Relaxed surfaces of Pt4Co5Mn (C2)

Miller indices refer to the conventional cell with roughly a = 9.1 Å, b = 5.4 Å, c = 10.7 Å, beta = 89.2°. A slab's termination, or an adsorbate's site, needn't be the most stable one. Unless it was free, the lattice is the bulk crystal's, which may come from another functional.

A (001) slab (10 Co, 2 Mn and 8 Pt atoms, net moment 29.8 μB), relaxed in RPBE with the first 4 atoms held:
20
Lattice="5.3612 0 0 2.6353 4.6688 0 0 0 23.0058" pbc="T T F"
Co 5.435 1.485 11.362
Pt 2.752 1.586 11.364
Co 3.966 3.941 11.412
Co 6.825 3.939 11.405
Mn 5.43 1.641 7.037
Pt 6.792 3.985 7.145
Pt 2.759 1.629 7.241
Co 4.043 4.003 7.33
Co 1.312 0.745 9.322
Co 2.712 3.223 9.323
Co 4.158 0.728 9.364
Pt 5.394 3.105 9.376
Pt 5.407 3.152 13.503
Pt 1.41 0.809 13.596
Mn 4.088 0.807 13.614
Co 2.708 3.164 13.59
Co 6.69 2.376 15.671
Co 5.335 4.637 15.741
Pt 3.956 2.309 15.812
Pt 7.977 4.649 15.822

A (001) slab with O added as an adsorbate (30 Co, 6 Mn, 1 O and 24 Pt atoms, net moment 87.5 μB), relaxed in RPBE with the first 24 atoms held:
61
Lattice="7.9965 4.6688 0 -0.0906 9.3376 0 0 0 23.0058" pbc="T T F"
Pt 3.956 2.309 5.944
Pt 2.616 4.649 5.934
Pt 1.23 6.978 5.944
Pt 6.591 6.978 5.944
Pt 5.251 9.318 5.934
Pt 7.887 13.987 5.934
Co -0.027 4.637 6.015
Co 5.335 4.637 6.015
Co 2.609 9.306 6.015
Co 1.329 2.376 6.085
Co 3.964 7.045 6.085
Co 6.599 11.713 6.085
Mn 1.362 5.476 8.142
Mn 6.723 5.476 8.142
Mn 3.997 10.145 8.142
Co 2.708 3.164 8.166
Pt 4.045 5.478 8.16
Co -0.018 7.833 8.166
Co 5.343 7.833 8.166
Pt 1.319 10.147 8.16
Pt 6.681 10.147 8.16
Pt 0.046 3.152 8.253
Pt 2.681 7.821 8.253
Pt 5.316 12.49 8.253
Co 1.463 3.927 10.347
Co 3.955 3.941 10.348
Co 1.228 8.616 10.348
Co 4.111 8.6 10.334
Co 6.737 13.272 10.335
Co 0.069 1.476 10.39
Co 2.697 6.136 10.381
Pt 0.029 6.246 10.394
Pt 5.392 6.252 10.38
Co 6.602 8.613 10.362
Co 5.343 10.801 10.388
Pt 2.664 10.917 10.388
Pt 0.022 3.093 12.379
Co 2.696 3.216 12.435
Co 1.441 5.368 12.4
Co 3.948 5.406 12.402
Co 6.783 5.395 12.386
Pt 2.66 7.768 12.351
Co -0.022 7.894 12.421
Co 5.354 7.882 12.439
Co 1.206 10.079 12.436
Co 4.064 10.056 12.385
Pt 5.297 12.428 12.36
Co 6.568 10.048 12.45
Co 4.021 3.983 14.393
Co 1.3 8.66 14.416
Pt 5.336 6.243 14.483
Pt 0.033 6.313 14.484
Co 6.635 8.638 14.527
Pt 2.666 10.934 14.492
Pt 6.773 3.961 14.587
Pt 4.024 8.62 14.586
Pt 1.486 3.997 14.668
Mn 2.691 6.296 14.674
Mn 5.328 10.951 14.688
Mn 0.03 1.588 14.782
O 7.842 7.836 15.765

A (001) slab (30 Co, 6 Mn and 24 Pt atoms, net moment 87.6 μB), relaxed in RPBE with the first 24 atoms held:
60
Lattice="7.9965 4.6688 0 -0.0906 9.3376 0 0 0 23.0058" pbc="T T F"
Pt 3.956 2.309 5.944
Pt 2.616 4.649 5.934
Pt 1.23 6.978 5.944
Pt 6.591 6.978 5.944
Pt 5.251 9.318 5.934
Pt 7.887 13.987 5.934
Co -0.027 4.637 6.015
Co 5.335 4.637 6.015
Co 2.609 9.306 6.015
Co 1.329 2.376 6.085
Co 3.964 7.045 6.085
Co 6.599 11.713 6.085
Mn 1.362 5.476 8.142
Mn 6.723 5.476 8.142
Mn 3.997 10.145 8.142
Co 2.708 3.164 8.166
Pt 4.045 5.478 8.16
Co -0.018 7.833 8.166
Co 5.343 7.833 8.166
Pt 1.319 10.147 8.16
Pt 6.681 10.147 8.16
Pt 0.046 3.152 8.253
Pt 2.681 7.821 8.253
Pt 5.316 12.49 8.253
Co 1.471 3.935 10.34
Co 4.108 8.604 10.339
Co 6.742 13.273 10.339
Co 0.071 1.476 10.388
Co 3.962 3.948 10.353
Co 2.706 6.145 10.387
Pt 0.034 6.254 10.384
Pt 5.395 6.254 10.383
Co 1.235 8.617 10.354
Co 6.598 8.618 10.354
Co 5.342 10.814 10.388
Pt 2.669 10.922 10.384
Pt 0.034 3.101 12.372
Co 2.711 3.215 12.431
Co 1.431 5.392 12.389
Co 3.948 5.411 12.426
Co 6.792 5.393 12.389
Pt 2.67 7.77 12.37
Co -0.014 7.884 12.431
Co 5.348 7.885 12.433
Co 1.221 10.079 12.428
Co 4.065 10.062 12.389
Co 6.582 10.078 12.428
Pt 5.305 12.438 12.371
Co 4.037 3.996 14.416
Co 1.311 8.666 14.418
Co 6.672 8.664 14.421
Pt 2.757 1.622 14.511
Pt 0.031 6.29 14.51
Pt 5.391 6.29 14.512
Pt 1.425 3.975 14.604
Pt 6.785 3.975 14.604
Pt 4.058 8.643 14.605
Mn 0.066 1.631 14.702
Mn 2.701 6.299 14.701
Mn 5.339 10.965 14.7
